Relaxed point defects in CaTa4O11 (P6322)

Each is one defect in a periodic cell, named by the atoms that it adds and removes. Nearby atoms may have rearranged, and its site needn't be the most stable one. Unless it was free, the lattice is the bulk crystal's, which may come from another functional.

Tc in place of one Ta atom (Ca14O154Ta55Tc, charge +1, atomic moments summing to 0.9 μB), relaxed in r2SCAN:
224
Lattice="-6.2216 0 12.2868 -9.3324 -5.388 -12.2868 -3.1108 -16.1641 0" pbc="T T T"
O -10.937 -19.543 -10.367
O -11.859 -15.873 -10.372
O -11.427 -13.112 -10.375
O -10.939 -8.74 -10.36
Ca -12.477 -17.955 -9.232
Ta -12.436 -14.366 -9.219
Ca -9.33 -12.571 -9.213
Ta -9.346 -8.98 -9.214
O -13.979 -19.518 -8.059
O -10.321 -18.463 -8.086
O -13.03 -15.873 -8.064
O -10.848 -14.127 -8.06
O -9.923 -10.478 -8.057
O -7.742 -8.736 -8.065
O -10.354 -7.718 -8.052
O -6.76 -5.116 -8.133
O -12.436 -17.964 -6.586
O -9.335 -12.57 -6.566
O -6.22 -7.185 -6.585
O -12.443 -7.181 -6.533
Ta -13.555 -19.621 -6.154
O -8.572 -17.495 -6.153
Ta -13.326 -16.166 -6.154
O -8.557 -6.71 -6.16
Ta -7.079 -5.392 -6.166
O -8.553 -4.063 -6.195
Ta -10.455 -18.088 -6.122
O -10.867 -16.166 -6.138
O -8.572 -14.837 -6.142
Ta -10.45 -14.226 -6.143
Ta -13.557 -12.715 -6.145
Ta -7.34 -12.708 -6.141
O -11.678 -12.107 -6.145
Ta -10.215 -10.775 -6.141
O -7.761 -10.774 -6.143
O -11.684 -9.449 -6.141
Ta -7.339 -8.844 -6.148
Ta -10.44 -7.317 -6.14
O -10.867 -5.385 -6.13
O -6.223 -3.592 -5.754
O -12.445 -14.373 -5.727
O -9.333 -8.975 -5.722
O -6.803 -5.679 -4.257
O -13.442 -19.23 -4.235
O -10.844 -18.212 -4.229
O -13.022 -16.473 -4.237
O -6.816 -16.46 -4.233
O -10.354 -13.823 -4.228
O -13.959 -12.825 -4.23
O -7.756 -12.821 -4.23
O -9.927 -11.059 -4.227
O -13.431 -8.479 -4.202
O -7.23 -8.431 -4.234
O -10.849 -7.429 -4.221
O -4.63 -7.426 -4.233
O -12.98 -5.658 -4.151
O -4.138 -3.055 -4.237
Ca -15.583 -19.72 -3.062
Ta -12.456 -17.969 -3.074
Ca -12.447 -14.376 -3.072
Ca -6.246 -14.366 -3.071
Ta -9.349 -12.567 -3.071
Ca -9.331 -8.972 -3.072
Ta -12.48 -7.239 -3.1
Ta -6.215 -7.181 -3.08
Ca -6.22 -3.604 -3.089
Ta -3.128 -1.799 -3.073
O -11.443 -19.238 -1.928
O -14.064 -18.224 -1.928
O -11.876 -16.473 -1.917
O -5.669 -16.461 -1.916
O -14.545 -13.835 -1.913
O -8.354 -13.825 -1.915
O -10.946 -12.811 -1.916
O -4.728 -12.807 -1.917
O -14.96 -11.068 -1.919
O -8.762 -11.057 -1.917
O -11.424 -8.393 -1.895
O -5.216 -8.436 -1.915
O -14.044 -7.388 -1.921
O -7.821 -7.416 -1.925
O -5.639 -5.675 -1.919
O -2.127 -3.064 -1.926
O -4.726 -2.044 -1.918
O -11.771 -5.689 -1.741
O -15.592 -19.831 -0.379
O -12.453 -14.37 -0.416
O -6.279 -14.359 -0.434
O -15.546 -8.965 -0.446
O -9.337 -8.953 -0.403
O -3.098 -8.979 -0.423
O -6.209 -3.602 -0.428
O -10.112 -4.029 -0.073
Ta -17.583 -19.656 -0.004
Ta -14.475 -18.128 -0.018
O -16.324 -17.5 -0.021
O -10.132 -17.535 0.005
O -14.008 -16.188 0.006
Ta -11.601 -16.176 0.006
O -7.812 -16.169 0.002
Ta -5.404 -16.16 0.004
O -16.317 -14.855 0.002
O -10.114 -14.868 -0.003
O -3.987 -14.775 0.014
Ta -14.446 -14.253 0.003
Ta -8.257 -14.223 0.002
Ta -11.35 -12.691 -0.004
Ta -5.118 -12.737 0.004
O -13.21 -12.079 0.001
O -6.999 -12.083 0.006
Ta -14.687 -10.767 0.002
O -10.91 -10.755 -0.007
Ta -8.47 -10.768 -0.004
O -4.685 -10.782 0.001
Ta -2.242 -10.784 -0.002
O -13.215 -9.431 0.026
O -7.004 -9.409 -0.003
Ta -5.085 -8.864 -0.003
Ta -11.357 -8.821 0.021
Ta -8.139 -7.352 0.004
Ta -14.463 -7.282 0.005
Ta -1.974 -7.31 -0.003
O -3.852 -6.705 -0.012
O -14.298 -5.385 0
Tc -11.356 -5.394 -0.001
O -7.835 -5.39 0.002
Ta -5.297 -5.385 -0.005
O -1.545 -5.375 0.001
O -3.865 -4.054 -0.003
Ta -8.153 -3.43 -0.007
Ta -1.974 -3.42 0
Ta -5.109 -1.931 -0.001
O -0.868 -1.389 -0.004
O -10.109 -6.751 0.068
O -12.46 -17.993 0.402
O -15.543 -12.575 0.419
O -9.356 -12.565 0.416
O -3.12 -12.58 0.437
O -6.191 -7.18 0.416
O -12.476 -7.106 0.379
O -3.147 -1.803 0.449
O -11.772 -5.085 1.74
O -14.539 -18.545 1.896
O -11.873 -15.887 1.919
O -5.68 -15.873 1.929
O -14.041 -14.126 1.915
O -7.844 -14.123 1.92
O -11.44 -13.118 1.911
O -5.249 -13.101 1.931
O -14.975 -10.478 1.918
O -8.76 -10.472 1.913
O -10.942 -8.712 1.922
O -4.699 -8.724 1.909
O -14.567 -7.71 1.914
O -8.321 -7.706 1.923
O -5.639 -5.093 1.903
O -7.836 -3.363 1.926
O -5.239 -2.336 1.918
Ta -15.593 -19.704 3.097
Ca -12.445 -17.962 3.078
Ta -12.447 -14.368 3.073
Ta -6.25 -14.365 3.076
Ca -9.345 -12.565 3.076
Ta -9.328 -8.975 3.078
Ca -12.465 -7.223 3.056
Ca -6.213 -7.181 3.086
Ta -6.233 -3.596 3.069
Ca -3.118 -1.793 3.071
O -13.032 -15.873 4.228
O -10.852 -14.125 4.23
O -13.455 -13.114 4.228
O -7.25 -13.116 4.241
O -9.916 -10.476 4.231
O -7.739 -8.736 4.227
O -10.342 -7.714 4.222
O -4.117 -7.726 4.226
O -6.792 -5.094 4.233
O -10.849 -3.349 4.216
O -4.618 -3.349 4.225
O -7.215 -2.33 4.235
O -6.821 -15.871 4.264
O -12.441 -17.96 5.719
O -9.337 -12.574 5.729
O -6.221 -7.186 5.723
Ta -13.328 -16.162 6.14
O -10.861 -16.166 6.143
Ta -10.449 -14.233 6.146
O -11.682 -12.101 6.144
O -5.452 -12.112 6.139
Ta -10.216 -10.776 6.147
O -5.457 -9.453 6.141
O -11.679 -9.445 6.142
Ta -7.338 -8.844 6.148
Ta -10.445 -7.321 6.135
O -8.565 -6.714 6.141
O -10.872 -5.388 6.131
O -4.645 -5.389 6.142
O -8.561 -4.061 6.141
Ta -10.441 -3.454 6.135
Ta -4.232 -3.462 6.119
Ta -7.087 -16.157 6.168
O -8.562 -14.84 6.175
Ta -7.342 -12.708 6.155
O -7.755 -10.778 6.152
Ta -7.098 -5.39 6.151
Ta -7.334 -1.929 6.152
O -5.441 -1.329 6.195
O -12.446 -14.37 6.562
O -6.219 -14.365 6.584
O -9.333 -8.979 6.563
O -6.213 -3.591 6.578
O -10.36 -13.825 8.061
O -7.751 -12.819 8.07
O -9.925 -11.065 8.062
O -7.229 -8.439 8.059
O -6.806 -5.681 8.062
O -7.753 -2.049 8.059
Ta -9.357 -12.571 9.219
Ca -9.329 -8.976 9.214
Ta -6.212 -7.186 9.219
Ca -6.249 -3.6 9.231
O -8.354 -13.84 10.377
O -8.759 -11.071 10.372
O -7.809 -7.428 10.37
